Relaxed surfaces of YFe5B2 (Immm)

Miller indices refer to the conventional cell with roughly a = 3.3 Å, b = 6.6 Å, c = 8.7 Å. A slab's termination, or an adsorbate's site, needn't be the most stable one. Unless it was free, the lattice is the bulk crystal's, which may come from another functional.

A (001) slab (4 B, 10 Fe and 2 Y atoms, net moment 21.6 μB), relaxed in RPBE with the first 8 atoms held:
16
Lattice="3.3027 0 0 0 6.6402 0 0 0 22.6335" pbc="T T F"
Fe 0 1.241 6.408
Fe 0 5.4 6.408
B 1.651 0 7.048
B 0 3.32 7.268
Fe 1.651 2.094 7.895
Fe 1.651 4.547 7.895
Y 0 0 9.361
Fe 0 3.32 9.361
Fe 1.651 2.088 10.744
Fe 1.651 4.552 10.744
B 1.651 0 11.537
B 0 3.32 11.522
Fe 0 1.242 12.33
Fe 0 5.399 12.33
Y 1.651 3.32 13.577
Fe 1.651 0 13.667

A (001) slab with O added as an adsorbate (8 B, 20 Fe, 1 O and 4 Y atoms, net moment 43.4 μB), relaxed in RPBE with the first 16 atoms held:
33
Lattice="6.6053 0 0 0 6.6402 0 0 0 22.6335" pbc="T T F"
Fe 0 1.241 6.408
Fe 3.303 1.241 6.408
Fe 0 5.4 6.408
Fe 3.303 5.4 6.408
B 1.651 0 7.048
B 4.954 0 7.048
B 0 3.32 7.268
B 3.303 3.32 7.268
Fe 1.651 2.094 7.895
Fe 4.954 2.094 7.895
Fe 1.651 4.547 7.895
Fe 4.954 4.547 7.895
Y 0 0 9.361
Y 3.303 0 9.361
Fe 0 3.32 9.361
Fe 3.303 3.32 9.361
Fe 1.642 2.093 10.737
Fe 4.963 2.093 10.736
Fe 1.659 4.556 10.759
Fe 4.947 4.556 10.759
B 1.664 0.001 11.549
B 4.941 0 11.549
B 0 3.334 11.514
B 3.303 3.302 11.496
Fe 0 1.24 12.307
Fe 3.303 1.252 12.316
Fe 0 5.406 12.326
Fe 3.303 5.416 12.363
Fe 1.615 0.109 13.682
Fe 4.99 0.106 13.682
Y 1.682 3.359 13.663
Y 4.924 3.358 13.663
O 3.304 4.53 14.4

A (001) slab (8 B, 20 Fe and 4 Y atoms, net moment 43.2 μB), relaxed in RPBE with the first 16 atoms held:
32
Lattice="6.6053 0 0 0 6.6402 0 0 0 22.6335" pbc="T T F"
Fe 0 1.241 6.408
Fe 3.303 1.241 6.408
Fe 0 5.4 6.408
Fe 3.303 5.4 6.408
B 1.651 0 7.048
B 4.954 0 7.048
B 0 3.32 7.268
B 3.303 3.32 7.268
Fe 1.651 2.094 7.895
Fe 4.954 2.094 7.895
Fe 1.651 4.547 7.895
Fe 4.954 4.547 7.895
Y 0 0 9.361
Y 3.303 0 9.361
Fe 0 3.32 9.361
Fe 3.303 3.32 9.361
Fe 1.652 2.089 10.745
Fe 4.954 2.089 10.744
Fe 1.652 4.554 10.746
Fe 4.953 4.554 10.746
B 1.651 0.002 11.539
B 4.954 0.001 11.539
B 0 3.323 11.522
B 3.303 3.321 11.523
Fe 0 1.244 12.331
Fe 3.303 1.243 12.331
Fe 0 5.401 12.332
Fe 3.303 5.401 12.333
Y 1.652 3.322 13.579
Y 4.954 3.321 13.579
Fe 1.65 0.005 13.669
Fe 4.955 0.003 13.669
